Relaxed surfaces of Sc2Fe9Ga4Si2 (R-3m)

Miller indices refer to the conventional cell with roughly a = 5.1 Å, c = 31.1 Å. A slab's termination, or an adsorbate's site, needn't be the most stable one. Unless it was free, the lattice is the bulk crystal's, which may come from another functional.

A (0001) slab (9 Fe, 4 Ga, 2 Sc and 2 Si atoms, net moment 7.7 μB), relaxed in r2SCAN:
17
Lattice="5.0355 0 0 -2.5178 4.3609 0 0 0 23.7309" pbc="T T F"
Ga 0 0 7.265
Fe -1.241 2.191 7.925
Fe 1.241 2.191 7.925
Fe 0 4.34 7.925
Ga 2.518 1.454 9.888
Si 0 2.907 9.919
Sc 0 0 10.164
Fe 2.518 0 11.865
Fe -1.259 2.18 11.865
Fe 1.259 2.18 11.865
Sc 0 0 13.567
Si 2.518 1.454 13.812
Ga 0 2.907 13.843
Fe 2.518 0.021 15.805
Fe 1.277 2.17 15.805
Fe 3.758 2.17 15.805
Ga 0 0 16.466

A (10-11) slab (27 Fe, 12 Ga, 6 Sc and 6 Si atoms, net moment 23.7 μB), relaxed in r2SCAN with the first 17 atoms held:
51
Lattice="5.0355 0 0 -2.5178 10.5021 0 0 0 27.4811" pbc="T T F"
Sc 2.518 2.23 11.769
Fe 0 0.604 11.996
Sc 0 9.479 12.224
Ga 0 6.733 12.607
Fe 2.518 7.166 12.599
Ga 0 2.798 13.157
Fe 1.304 4.856 13.63
Fe 3.732 4.856 13.63
Si 2.518 9.377 13.706
Fe 1.259 0.905 14.156
Fe 3.777 0.905 14.156
Si 2.518 2.936 14.606
Fe -1.304 7.457 14.682
Fe 1.304 7.457 14.682
Ga 0 9.515 15.154
Fe 2.518 5.147 15.712
Ga 0 5.58 15.704
Sc 0 1.529 7.631
Fe 2.518 0.025 7.801
Ga 2.518 6.04 8.01
Sc 2.518 8.847 8.004
Fe 0 6.466 8.312
Ga 2.518 2.299 8.758
Fe 1.218 4.358 9.304
Fe 3.818 4.358 9.304
Si 0 8.747 9.356
Fe 1.259 0.319 9.856
Fe 3.777 0.319 9.856
Si 0 2.368 10.291
Fe -1.226 6.837 10.313
Fe 1.226 6.837 10.313
Ga 2.518 8.911 10.858
Fe 0 4.539 11.397
Ga 2.518 4.988 11.394
Sc 0 2.845 16.106
Fe 2.518 1.203 16.345
Sc 2.518 10.113 16.503
Ga 2.518 7.352 16.882
Fe 0 7.808 16.914
Ga 2.518 3.399 17.703
Fe -1.214 5.499 17.971
Fe 1.214 5.499 17.971
Si 0 9.899 18.289
Fe 1.208 1.412 18.42
Fe 3.827 1.412 18.42
Si 0 3.479 18.861
Fe -1.228 7.814 18.994
Fe 1.228 7.814 18.994
Ga 2.518 9.937 19.393
Fe 0 5.608 20.018
Ga 2.518 6.011 20.21

A (01-12) slab (27 Fe, 12 Ga, 6 Sc and 6 Si atoms, net moment 22.9 μB), relaxed in r2SCAN with the first 17 atoms held:
51
Lattice="5.0355 0 0 0 10.7997 0 0 0 26.7467" pbc="T T F"
Ga 2.518 3.025 11.65
Fe 1.214 0.897 11.836
Fe 3.821 0.897 11.836
Fe 0 3.426 11.816
Si 0 9.546 11.963
Sc 2.518 5.696 12.396
Fe 0 7.278 12.839
Sc 2.518 8.859 13.281
Si 0 5.01 13.714
Fe 1.214 2.86 13.841
Fe 3.821 2.86 13.841
Fe 0 0.33 13.862
Ga 2.518 0.731 14.027
Ga 0 8.825 14.78
Fe 1.259 6.691 14.938
Fe 3.777 6.691 14.938
Ga 2.518 4.557 15.097
Ga 0 3.979 7.211
Fe 1.306 1.9 7.645
Fe 3.73 1.9 7.645
Fe 2.518 4.26 7.654
Si 2.518 10.579 7.838
Sc 0 6.58 8.265
Fe 2.518 8.399 8.668
Sc 0 10.075 9.029
Si 2.518 6.139 9.401
Fe 1.286 4.034 9.647
Fe 3.75 4.034 9.647
Fe 2.518 1.548 9.667
Ga 0 1.909 9.83
Ga 2.518 10.01 10.554
Fe 1.251 7.851 10.695
Fe 3.784 7.851 10.695
Ga 0 5.716 10.95
Ga 0 1.857 15.804
Fe 2.518 2.262 16.002
Fe 1.293 10.518 16.121
Fe 3.743 10.518 16.121
Si 2.518 8.35 16.202
Sc 0 4.534 16.57
Fe 2.518 6.057 17.037
Sc 0 7.651 17.491
Fe 1.286 1.527 17.941
Fe 3.75 1.527 17.941
Si 2.518 3.685 17.993
Fe 2.518 9.949 18.111
Ga 0 10.28 18.526
Fe 1.26 5.488 19.012
Fe 3.775 5.488 19.012
Ga 2.518 7.69 19.03
Ga 0 3.303 19.19

A (11-20) slab (45 Fe, 20 Ga, 10 Sc and 10 Si atoms, net moment 38.9 μB), relaxed in r2SCAN with the first 23 atoms held:
85
Lattice="8.7218 0 0 2.9073 10.4011 0 0 0 27.444" pbc="T T F"
Fe 2.18 0 12.441
Fe 6.541 0 12.441
Fe 2.155 3.986 12.396
Fe 9.474 6.416 12.396
Fe 6.515 3.986 12.486
Fe 5.114 6.416 12.486
Fe 4.361 0 13.7
Sc 8.722 1.642 13.7
Si 5.815 1.948 13.7
Ga 2.907 2.012 13.7
Fe 4.413 3.986 13.7
Ga 8.722 4.415 13.7
Ga 2.907 5.986 13.7
Fe 7.216 6.416 13.7
Ga 8.722 8.389 13.7
Si 5.815 8.453 13.7
Sc 2.907 8.759 13.7
Fe 6.515 3.986 14.914
Fe 5.114 6.416 14.914
Fe 2.18 0 14.958
Fe 6.541 0 14.958
Fe 2.155 3.986 15.003
Fe 9.474 6.416 15.003
Fe 6.598 4.058 7.605
Fe 5.031 6.343 7.605
Ga 8.866 4.532 8.433
Ga 2.763 5.869 8.433
Si 5.76 1.982 8.624
Si 5.869 8.419 8.624
Ga 2.945 2.06 8.679
Fe 4.447 4.086 8.735
Fe 7.182 6.315 8.735
Ga 8.684 8.341 8.679
Fe 4.361 0 8.818
Sc 8.654 1.836 8.833
Sc 2.975 8.565 8.833
Fe 2.185 0.003 9.852
Fe 2.127 4.019 9.909
Fe 6.52 4 9.925
Fe 5.109 6.401 9.925
Fe 9.502 6.382 9.909
Fe 9.444 10.398 9.852
Fe 0 0 11.096
Fe 8.782 3.994 11.133
Fe 2.847 6.407 11.133
Sc 4.373 1.617 11.177
Si 1.474 1.951 11.166
Ga 7.248 2.006 11.209
Ga 4.336 4.405 11.207
Ga 7.293 5.996 11.207
Ga 4.381 8.395 11.209
Si 10.155 8.45 11.166
Sc 7.256 8.784 11.177
Fe 0 0 16.189
Si 1.459 1.96 16.231
Ga 7.285 2.013 16.195
Ga 4.359 4.411 16.2
Ga 7.27 5.99 16.2
Ga 4.344 8.388 16.195
Si 10.17 8.441 16.231
Sc 4.371 1.634 16.28
Fe 8.803 4.018 16.266
Fe 2.826 6.383 16.266
Sc 7.258 8.767 16.28
Fe 2.177 0.012 17.498
Fe 2.164 4.018 17.487
Fe 6.548 3.976 17.509
Fe 5.081 6.425 17.509
Fe 9.466 6.383 17.487
Fe 9.452 10.389 17.498
Fe 4.361 0 18.717
Sc 8.697 1.655 18.654
Fe 4.468 4.141 18.69
Fe 7.161 6.26 18.69
Sc 2.932 8.746 18.654
Si 5.735 2.008 18.884
Ga 2.934 2.118 18.898
Ga 8.883 4.454 18.934
Ga 2.746 5.947 18.934
Ga 8.695 8.283 18.898
Si 5.894 8.393 18.884
Fe 6.592 0.029 19.845
Fe 6.621 4.061 19.833
Fe 5.008 6.34 19.833
Fe 5.037 10.372 19.845
